Relaxed structures: Mo(110) on Mo2N(001) (anti-anatase structure)

The metal film is strained to fit the substrate, and the learned potential PET-MAD placed it. DFT then relaxed the substrate's upper half and the film's two nearest planes, with the rest of the film rigid.

The substrate's slab alone (36 Mo and 18 N atoms), relaxed in r2SCAN+rVV10:
54
Lattice="4.2477 0 0 0 12.7432 0 0 0 30.2706" pbc="T T F"
N 4.247 2.123 5.5
N 4.247 6.371 5.5
N 4.247 10.618 5.5
Mo 0.012 0.001 5.77
Mo 0.012 4.249 5.77
Mo 0.012 8.496 5.77
Mo 2.123 2.125 5.861
Mo 2.123 6.373 5.861
Mo 2.123 10.621 5.861
Mo 2.127 4.246 7.546
Mo 2.127 8.494 7.546
Mo 2.127 12.741 7.546
Mo 4.241 2.123 7.66
Mo 4.241 6.371 7.66
Mo 4.241 10.619 7.66
N 4.247 -0.001 7.765
N 4.247 4.247 7.765
N 4.247 8.495 7.765
Mo 2.124 2.124 9.612
Mo 2.124 6.372 9.612
Mo 2.124 10.619 9.612
N 2.124 0 9.722
N 2.124 4.248 9.722
N 2.124 8.496 9.722
Mo 0 0 9.832
Mo 0 4.248 9.832
Mo 0 8.496 9.832
Mo 4.244 2.125 11.48
Mo 4.244 6.373 11.48
Mo 4.244 10.621 11.48
N 2.122 2.12 11.722
N 2.122 6.367 11.722
N 2.122 10.615 11.722
Mo 2.114 4.244 11.773
Mo 2.114 8.492 11.773
Mo 2.114 12.739 11.773
N 4.231 2.121 13.579
N 4.231 6.368 13.579
N 4.231 10.616 13.579
Mo 4.241 4.244 13.718
Mo 4.241 8.492 13.718
Mo 4.241 12.739 13.718
Mo 2.113 2.115 13.856
Mo 2.113 6.362 13.856
Mo 2.113 10.61 13.856
Mo 2.111 0.01 15.511
Mo 2.111 4.258 15.511
Mo 2.111 8.506 15.511
Mo 0.006 2.12 15.594
Mo 0.006 6.367 15.594
Mo 0.006 10.615 15.594
N 4.23 4.24 15.872
N 4.23 8.488 15.872
N 4.23 12.736 15.872

The strained film alone (32 Mo atoms), relaxed in r2SCAN+rVV10:
32
Lattice="4.2477 0 0 0 12.7432 0 0 0 30.2706" pbc="T T F"
Mo 1.518 0.427 18.107
Mo 3.642 2.02 18.107
Mo 1.518 3.613 18.107
Mo 3.642 5.206 18.107
Mo 1.518 6.799 18.107
Mo 3.642 8.392 18.107
Mo 1.518 9.985 18.107
Mo 3.642 11.578 18.107
Mo 3.643 0.429 20.306
Mo 1.519 2.021 20.306
Mo 3.643 3.614 20.306
Mo 1.519 5.207 20.306
Mo 3.643 6.8 20.306
Mo 1.519 8.393 20.306
Mo 3.643 9.986 20.306
Mo 1.519 11.579 20.306
Mo 1.518 0.428 22.583
Mo 3.642 2.021 22.583
Mo 1.518 3.614 22.583
Mo 3.642 5.207 22.583
Mo 1.518 6.8 22.583
Mo 3.642 8.393 22.583
Mo 1.518 9.985 22.583
Mo 3.642 11.578 22.583
Mo 3.642 0.428 24.805
Mo 1.518 2.021 24.805
Mo 3.642 3.614 24.805
Mo 1.518 5.207 24.805
Mo 3.642 6.8 24.805
Mo 1.518 8.393 24.805
Mo 3.642 9.985 24.805
Mo 1.518 11.578 24.805
